Relaxed structures: Fm-3m Al(111) on Fm-3m Pd(111)

7 cells of Al(111) on 7 of Pd(111), with [3-2-1] along [2-31]; the film is strained by −2.0% and −2.0% in the plane and +1.8% along its normal. The learned potential PET-MAD placed the film on the substrate, for up to three pairs of terminations. DFT then relaxed up to 6 Å on each side of the interface, with the rest of the substrate held and the rest of the film rigid, and the same atoms of each slab alone.

The interface (Al42Pd42), relaxed in r2SCAN+rVV10:
84
Lattice="-1.3779 7.1597 0 -5.5115 -4.7731 0 0 0 38.4" pbc="T T F"
Pd -5.509 -1.591 6.71
Pd -2.753 -1.591 6.71
Pd -4.131 0.795 6.71
Pd -1.375 0.795 6.71
Pd -5.509 3.182 6.71
Pd -2.753 3.182 6.71
Pd -1.375 5.568 6.71
Pd -5.511 -3.185 8.966
Pd -4.133 -0.799 8.966
Pd -1.377 -0.799 8.966
Pd -5.51 1.588 8.966
Pd -2.755 1.588 8.966
Pd -4.133 3.975 8.966
Pd -1.377 3.975 8.966
Pd -4.134 -2.387 11.193
Pd -5.511 0 11.193
Pd -2.756 0 11.193
Pd 0 0 11.193
Pd -4.134 2.387 11.193
Pd -1.378 2.387 11.193
Pd -2.756 4.773 11.193
Pd -5.511 -1.596 13.439
Pd -2.756 -1.593 13.418
Pd -4.131 0.802 13.429
Pd -1.383 0.794 13.439
Pd -5.519 3.18 13.429
Pd -2.752 3.184 13.441
Pd -1.372 5.562 13.429
Pd -5.531 -3.195 15.699
Pd -4.122 -0.774 15.663
Pd -1.367 -0.813 15.664
Pd -5.51 1.596 15.686
Pd -2.758 1.618 15.702
Pd -4.152 3.983 15.665
Pd -1.354 3.974 15.702
Pd -4.176 -2.327 17.93
Pd -2.671 0.004 17.934
Pd -2.781 4.699 17.944
Pd -5.45 0.035 18.02
Pd -4.174 2.416 18.019
Pd -1.375 7.103 18.023
Pd -1.37 2.39 18.059
Al -5.884 -1.172 20.034
Al -0.827 0.964 20.034
Al -5.501 1.622 19.992
Al -2.891 2.691 20.029
Al -3.629 -2.884 20.113
Al -3.455 -0.112 20.113
Al -2.524 5.505 20.103
Al -4.721 -4.06 22.348
Al -6.478 0.378 22.346
Al -3.932 1.41 22.349
Al -4.327 -1.341 22.383
Al -1.772 -0.289 22.38
Al -1.369 2.425 22.368
Al -3.518 4.133 22.381
Al -5.308 -2.575 24.711
Al -2.749 -1.552 24.711
Al -4.914 0.153 24.711
Al -2.355 1.176 24.711
Al -4.52 2.88 24.711
Al -1.962 3.903 24.711
Al -1.568 6.631 24.711
Al -3.733 -2.802 27.049
Al -5.898 -1.097 27.049
Al -3.34 -0.074 27.049
Al -0.781 0.948 27.049
Al -5.505 1.63 27.049
Al -2.946 2.653 27.049
Al -2.552 5.381 27.049
Al -4.713 -4.057 29.38
Al -4.319 -1.33 29.38
Al -1.76 -0.307 29.38
Al -6.485 0.375 29.38
Al -3.926 1.398 29.38
Al -1.367 2.421 29.38
Al -3.532 4.125 29.38
Al -5.304 -2.584 31.735
Al -2.746 -1.562 31.735
Al -4.911 0.143 31.735
Al -2.352 1.166 31.735
Al -4.517 2.87 31.735
Al -1.958 3.893 31.735
Al -1.565 6.621 31.735

The strained slab of Fm-3m Al(111) alone (Al42), relaxed in r2SCAN+rVV10:
42
Lattice="-1.3779 7.1597 0 -5.5115 -4.7731 0 0 0 25.6" pbc="T T F"
Al -3.73 -2.799 6.946
Al -5.896 -1.094 6.946
Al -3.336 -0.071 6.946
Al -0.778 0.951 6.946
Al -5.502 1.633 6.946
Al -2.943 2.656 6.946
Al -2.549 5.384 6.946
Al -4.71 -4.052 9.296
Al -4.317 -1.324 9.296
Al -1.758 -0.302 9.296
Al -6.482 0.38 9.296
Al -3.923 1.403 9.296
Al -1.364 2.426 9.296
Al -3.53 4.13 9.296
Al -5.303 -2.573 11.63
Al -2.744 -1.55 11.63
Al -4.91 0.155 11.63
Al -2.351 1.178 11.63
Al -4.516 2.882 11.63
Al -1.957 3.905 11.63
Al -1.563 6.633 11.63
Al -3.729 -2.8 13.968
Al -5.894 -1.095 13.968
Al -3.335 -0.072 13.968
Al -0.776 0.95 13.968
Al -5.5 1.632 13.968
Al -2.941 2.655 13.968
Al -2.548 5.383 13.968
Al -4.709 -4.055 16.299
Al -4.315 -1.328 16.299
Al -1.756 -0.305 16.299
Al -6.48 0.377 16.299
Al -3.921 1.4 16.299
Al -1.362 2.423 16.299
Al -3.528 4.127 16.299
Al -5.3 -2.583 18.654
Al -2.741 -1.56 18.654
Al -4.906 0.145 18.654
Al -2.348 1.168 18.654
Al -4.513 2.872 18.654
Al -1.954 3.895 18.654
Al -1.56 6.623 18.654
